Crystal record: K2Au2SeS5 (C2)

K2Au2SeS5 was derived from KAuS3 (C2/c; itself a constructed crystal) by replacing 16.7% of the S by Se in an ordered pattern.

Method
Structure relaxed by HSE06 in the program VASP. Also run on that structure: MS2 (VASP). Relaxed separately: r2SCAN (VASP) and the machine-learned potential PET-OMat-S.

Computing times, on virtual CPUs of a shared Intel Xeon server
Method | k-points | One run
HSE06 (VASP) | 3×3×2 | 4.7 min on 8 CPUs
r2SCAN (VASP) | 5×5×4 | 4.3 min on 2 CPUs
MS2 (VASP) | 5×5×4 | 11 min on 1 CPU
r2SCAN-L (VASP) | 5×5×4 | 2.5 min on 4 CPUs
DD-PBE0 (VASP) | 3×3×2 | 2.7 min on 8 CPUs
PET-OMat-S | n/a | under 1 s on 1 CPU
One run is the wall time to compute the 10-atom cell from scratch, at fixed geometry with those k-points, plus any analysis of its bands, orbitals and charges, which differs between methods. One run of DD-PBE0 (VASP) leaves out the run for its permittivity. Semilocal runs correct the energies, forces and stresses of HSE06 (VASP) for a coarse k-mesh, and a single run's time leaves them out.

The formation energy's elemental references include the S8 molecule. The HSE06 k-mesh is coarse, which can put its gap about 0.05 eV off.

Structure
Monoclinic, C2 (No. 5), with a = 6.492 Å, b = 12.396 Å, c = 7.508 Å, β = 99.3°
Se 2a (0, 0.8041, 0)
S 2b (0, 0.1882, 1/2), 4c (0.220, 0.0899, 0.651), 4c (0.230, 0.9134, 0.161)
K 2a (0, 0.1368, 0), 2b (0, 0.8611, 1/2)
Au 2a (0, 0.4185, 0), 2b (0, 0.5846, 1/2)

Stability
At 0 K, PBEsol in the program VASP finds almost no stiffness against one strain.

Properties
Method | Band gap (eV) | Formation energy (eV/atom) | Volume per atom (Å³)
HSE06 | 2.72 | −0.491 | 29.82
r2SCAN | 1.97 | −0.545 | 27.39
PET-OMat-S | n/a | −0.462 | 29.16
MS2 | 2.19 | n/a | n/a

In HSE06 the gap is indirect; the valence edge is mainly S p.